Relaxed point defects in Cs4Ga4TeSe7 (P1)

Each is one defect in a periodic cell, named by the atoms that it adds and removes. Nearby atoms may have rearranged, and its site needn't be the most stable one. Unless it was free, the lattice is the bulk crystal's, which may come from another functional.

Ga in place of one Te atom (Cs12Ga13Se21Te2, charge -1), relaxed in r2SCAN:
48
Lattice="10.9407 -6.6433 -0.1057 -4.8087 4.2134 -11.4121 0.7051 13.3457 0.0255" pbc="T T T"
Te 1.982 6.082 -10.936
Te -1.409 12.737 -10.864
Ga 5.416 -0.15 -10.835
Ga 2.435 3.639 -10.038
Cs -1.782 5.727 -9.966
Cs 5.837 6.085 -9.985
Ga -1.005 10.278 -10.004
Ga 6.403 10.692 -10.043
Cs 2.468 12.573 -9.853
Se 0.373 2.661 -9.219
Se -3.069 9.254 -9.231
Se 4.372 9.385 -9.192
Se 7.157 -3.15 -7.996
Se 3.781 3.536 -8.024
Se 0.316 10.171 -7.968
Ga 1.689 2.635 -7.178
Ga -1.768 9.234 -7.182
Ga 5.766 9.325 -7.244
Cs 5.589 0.259 -7.109
Cs 2.237 7.004 -7.103
Cs -1.194 13.643 -7.01
Se 1.906 0.409 -6.26
Se 6.026 7.078 -6.288
Se -1.476 7.025 -6.244
Se 8.287 3.77 -5.359
Se 0.822 3.822 -5.268
Se 4.867 10.463 -5.26
Cs 8.021 -2.736 -4.391
Ga 8.592 1.561 -4.423
Ga 5.18 8.255 -4.362
Ga 1.08 1.592 -4.279
Cs 4.623 3.947 -4.325
Cs 1.202 10.719 -4.132
Se 6.501 0.663 -3.599
Se 3.094 7.351 -3.512
Se -0.317 14.118 -3.442
Se 2.526 1.517 -2.383
Se 9.922 1.506 -2.398
Se 6.532 8.163 -2.338
Cs 4.308 -1.714 -1.557
Ga 7.823 0.592 -1.575
Cs 0.976 4.959 -1.581
Cs 8.575 4.988 -1.565
Ga 4.447 7.264 -1.504
Ga 0.308 0.902 -1.275
Se 8.143 -1.604 -0.634
Se 4.764 5.057 -0.581
Se 1.309 11.878 -0.481

Ga in place of one Te atom (Cs12Ga13Se21Te2, charge -3), relaxed in r2SCAN:
48
Lattice="10.9407 -6.6433 -0.1057 -4.8087 4.2134 -11.4121 0.7051 13.3457 0.0255" pbc="T T T"
Se 3.698 1.469 -11.345
Te 2.163 5.443 -11.095
Te -1.384 12.901 -10.979
Ga 5.734 0.019 -10.689
Cs 5.824 6.102 -10.103
Ga 6.08 10.847 -10.054
Ga 2.701 3.154 -9.961
Ga -1.006 10.481 -9.958
Cs -1.666 5.754 -9.877
Cs 2.431 12.335 -9.887
Se 4.208 9.206 -9.168
Se -3.08 9.559 -9.191
Se 0.456 2.456 -9.145
Se 7.001 -3.104 -8.065
Se 0.326 10.301 -7.931
Se 3.83 3.519 -7.805
Ga 5.678 9.273 -7.288
Cs 2.158 6.904 -7.181
Cs 5.563 0.249 -7.129
Ga 1.713 2.579 -7.103
Ga -1.784 9.413 -7.144
Cs -1.212 13.71 -7.092
Se 6.019 7.051 -6.323
Se -1.504 7.185 -6.297
Se 1.943 0.38 -6.127
Se 0.728 3.825 -5.277
Se 8.347 3.971 -5.328
Se 4.814 10.422 -5.279
Cs 7.944 -2.695 -4.516
Ga 8.59 1.724 -4.382
Ga 5.181 8.221 -4.395
Cs 4.606 3.928 -4.253
Ga 0.988 1.609 -4.245
Cs 1.249 10.793 -4.07
Se 6.451 0.873 -3.799
Se -0.444 14.102 -3.569
Se 3.112 7.292 -3.532
Se 10.112 1.725 -2.542
Se 6.549 8.181 -2.392
Se 2.347 1.671 -2.297
Ga 8.188 -0.097 -1.911
Cs 4.508 -1.422 -1.593
Cs 8.558 4.911 -1.551
Cs 0.883 5.04 -1.545
Ga 4.469 7.305 -1.529
Ga -0.017 1.079 -1.287
Se 4.797 5.153 -0.472
Se 1.225 12.128 -0.4

Ga in place of one Te atom (Cs12Ga13Se21Te2, charge +2, atomic moments summing to 0.6 μB), relaxed in r2SCAN:
48
Lattice="10.9407 -6.6433 -0.1057 -4.8087 4.2134 -11.4121 0.7051 13.3457 0.0255" pbc="T T T"
Te 2.116 5.91 -10.893
Te -1.343 12.79 -10.852
Ga 6.606 9.913 -10.188
Ga -0.976 10.324 -9.989
Ga 2.448 3.491 -9.938
Cs 5.87 5.791 -9.859
Cs -1.51 6.052 -9.842
Cs 2.354 12.606 -9.415
Se 4.464 9.49 -9.344
Se -3.057 9.341 -9.199
Se 0.352 2.667 -9.06
Se 7.195 -3.016 -8.31
Se 0.355 10.097 -7.97
Se 3.789 3.36 -7.932
Ga 5.816 9.447 -7.286
Ga -1.76 9.261 -7.154
Cs 5.676 0.334 -7.092
Cs 2.296 6.903 -7.07
Ga 1.66 2.641 -7.013
Cs -1.159 13.579 -6.973
Se 6.157 7.241 -6.381
Se -1.471 7.053 -6.223
Se 1.839 0.488 -5.882
Se 8.314 3.795 -5.328
Se 5.001 10.598 -5.346
Se 0.847 3.961 -5.134
Cs 8.051 -2.521 -4.623
Ga 8.616 1.58 -4.392
Ga 5.327 8.377 -4.414
Cs 1.21 10.536 -4.354
Cs 4.643 3.935 -4.244
Ga 0.993 1.82 -4.065
Se 6.543 0.667 -3.509
Se 3.297 7.459 -3.517
Se -0.515 14.383 -3.218
Se 9.998 1.454 -2.404
Se 6.679 8.275 -2.354
Se 2.256 1.673 -1.999
Cs 8.367 4.762 -1.654
Ga 7.954 0.501 -1.559
Cs 4.389 -1.629 -1.492
Cs 1.118 5.202 -1.5
Ga 4.584 7.345 -1.464
Ga 0.204 0.664 -1.234
Ga 8.542 -4.634 -1.045
Se 1.22 11.617 -0.743
Se 8.253 -1.756 -0.575
Se 4.835 5.126 -0.553

Ga in place of one Te atom (Cs12Ga13Se21Te2, charge -2, atomic moments summing to 0.4 μB), relaxed in r2SCAN:
48
Lattice="10.9407 -6.6433 -0.1057 -4.8087 4.2134 -11.4121 0.7051 13.3457 0.0255" pbc="T T T"
Se 3.814 1.546 -11.381
Te 2.142 5.496 -11.045
Te -1.425 12.845 -10.952
Ga 5.481 -0.184 -10.818
Ga 2.708 3.197 -9.955
Cs 5.799 6.044 -10.027
Ga -1.037 10.409 -9.985
Cs -1.686 5.775 -9.906
Ga 6.161 10.778 -9.933
Cs 2.391 12.389 -9.91
Se 0.479 2.445 -9.178
Se 4.267 9.311 -9.151
Se -3.1 9.431 -9.217
Se 7.023 -3.078 -8.026
Se 0.307 10.264 -7.972
Se 3.844 3.507 -7.813
Cs 2.159 6.91 -7.186
Ga 5.692 9.297 -7.216
Ga -1.79 9.361 -7.163
Cs 5.598 0.299 -7.147
Ga 1.722 2.573 -7.124
Cs -1.181 13.718 -7.057
Se 6.028 7.076 -6.299
Se -1.505 7.151 -6.278
Se 1.945 0.372 -6.145
Se 8.357 3.962 -5.367
Se 0.745 3.826 -5.301
Se 4.836 10.456 -5.24
Cs 7.968 -2.641 -4.479
Ga 8.573 1.721 -4.394
Ga 5.18 8.244 -4.361
Ga 1.027 1.627 -4.281
Cs 4.621 3.979 -4.283
Cs 1.201 10.753 -4.127
Se 6.42 0.916 -3.799
Se 3.102 7.327 -3.53
Se -0.394 14.16 -3.488
Se 10.069 1.689 -2.528
Se 6.542 8.181 -2.358
Se 2.395 1.665 -2.317
Ga 8.108 -0.046 -1.897
Cs 4.54 -1.448 -1.59
Cs 8.511 4.86 -1.559
Cs 0.887 5.071 -1.589
Ga 4.452 7.291 -1.522
Ga 0.144 1.087 -1.35
Se 4.772 5.118 -0.507
Se 1.185 12.193 -0.353

One Cs vacancy (Cs31Ga32Se56Te8, charge -1), relaxed in r2SCAN:
127
Lattice="-6.837 -10.9158 11.4923 -12.3375 4.1937 -11.3501 9.5438 -9.0929 -11.5616" pbc="T T T"
Ga -3.125 -5.537 -21.488
Se -1.726 -5.875 -19.546
Ga -3.857 -6.572 -18.653
Se -3.641 -8.808 -17.707
Se -4.726 -5.396 -16.724
Cs -0.978 -5.066 -15.962
Ga -4.481 -7.597 -15.789
Ga 3.072 -7.527 -15.818
Ga -7.915 -0.883 -15.722
Se 0.968 -8.391 -14.983
Se -6.572 -8.488 -14.923
Se -3.119 -7.675 -13.778
Se 4.421 -7.64 -13.811
Se -6.554 -0.998 -13.712
Cs -1.182 -10.846 -12.966
Ga 2.321 -8.51 -12.975
Cs -4.536 -4.175 -12.993
Ga -5.212 -8.546 -12.921
Ga -8.645 -1.877 -12.869
Cs -8.681 -10.903 -12.832
Se 2.563 -10.731 -12.056
Se -0.829 -4.06 -11.971
Se -4.936 -10.736 -11.948
Se -8.373 -4.088 -11.935
Te -6.227 -7.225 -10.896
Te 1.337 -7.223 -10.917
Te -9.657 -0.596 -10.813
Ga -5.834 -9.662 -9.957
Ga 1.705 -9.674 -10.048
Ga -1.738 -3.004 -9.989
Cs -2.406 -7.357 -9.937
Ga -9.261 -3.045 -9.935
Cs -5.833 -0.725 -9.871
Cs -9.955 -7.453 -9.832
Cs 5.237 -7.323 -9.829
Cs -6.626 -14.067 -9.652
Se 7.122 -10.647 -9.309
Se -0.38 -10.597 -9.213
Se -7.88 -10.592 -9.09
Se -11.329 -3.986 -9.083
Se -3.81 -3.942 -9.149
Se 3.073 -9.855 -8.053
Se -12.066 -9.856 -7.952
Se -4.433 -9.816 -7.981
Se -0.362 -3.171 -7.989
Se -7.874 -3.231 -7.943
Cs 4.94 -13.065 -7.154
Ga 0.974 -10.716 -7.209
Cs -2.544 -13.046 -7.133
Ga -6.522 -10.71 -7.097
Cs -6.001 -6.446 -7.061
Cs 1.529 -6.389 -7.109
Ga -9.969 -4.096 -7.088
Ga -2.457 -4.04 -7.147
Cs -13.543 -6.465 -6.996
Cs -9.435 0.148 -6.968
Se 1.228 -12.946 -6.296
Se 5.289 -6.232 -6.287
Se -9.703 -6.323 -6.175
Se -2.193 -6.266 -6.229
Se -5.615 0.381 -6.19
Se -6.115 -12.886 -6.131
Se 0.117 -9.55 -5.265
Se -4.01 -16.219 -5.241
Se -3.316 -2.871 -5.201
Se -7.354 -9.528 -5.144
Se -10.833 -2.937 -5.138
Ga 0.369 -11.779 -4.356
Cs -11.12 -9.654 -4.397
Cs -0.22 -16.086 -4.304
Cs -3.631 -9.436 -4.269
Cs 3.929 -9.392 -4.339
Ga -3.067 -5.101 -4.298
Cs 0.466 -2.717 -4.283
Ga -7.107 -11.764 -4.245
Ga -10.571 -5.169 -4.237
Cs -7.038 -2.748 -4.215
Cs -14.58 -2.798 -4.148
Se -9.2 -12.69 -3.461
Se -1.735 -12.673 -3.549
Se -5.171 -5.993 -3.488
Se 2.333 -5.978 -3.52
Se -12.664 -6.086 -3.442
Se 1.701 -11.889 -2.34
Se -1.738 -5.203 -2.278
Se -5.801 -11.86 -2.195
Se -16.775 -5.267 -2.177
Se -9.258 -5.23 -2.204
Cs -3.915 -15.086 -1.512
Ga -0.414 -12.753 -1.518
Cs -7.329 -8.417 -1.464
Cs 0.226 -8.403 -1.514
Ga -3.844 -6.083 -1.462
Cs -3.185 -1.701 -1.466
Ga -7.918 -12.765 -1.431
Cs -14.827 -8.42 -1.407
Ga -11.362 -6.142 -1.404
Se -0.174 -14.952 -0.565
Se 0.537 -1.662 -0.61
Se -3.583 -8.288 -0.525
Se -11.089 -8.336 -0.449
Te 2.029 -18.18 0.519
Te -1.464 -11.441 0.496
Te -8.972 -11.481 0.611
Te -12.443 -4.849 0.61
Te -4.874 -4.791 0.574
Ga -1.092 -13.882 1.422
Ga -12.005 -7.276 1.533
Ga -4.478 -7.234 1.469
Cs -1.032 -4.949 1.546
Cs -5.157 -11.604 1.572
Cs -8.584 -4.978 1.595
Se -3.167 -14.815 2.259
Se -6.548 -8.164 2.318
Se -14.066 -8.221 2.384
Se -10.616 -7.438 3.526
Se -3.088 -7.416 3.453
Ga -1.805 -14.934 4.265
Ga -5.183 -8.269 4.317
Cs -8.732 -10.643 4.422
Ga -12.712 -8.307 4.381
Se -4.921 -10.499 5.223
Se -2.671 -13.762 6.215
Se -6.021 -7.102 6.266
Ga -5.776 -9.337 7.168
Se -7.881 -10.219 7.975
Ga -6.547 -10.34 10.01
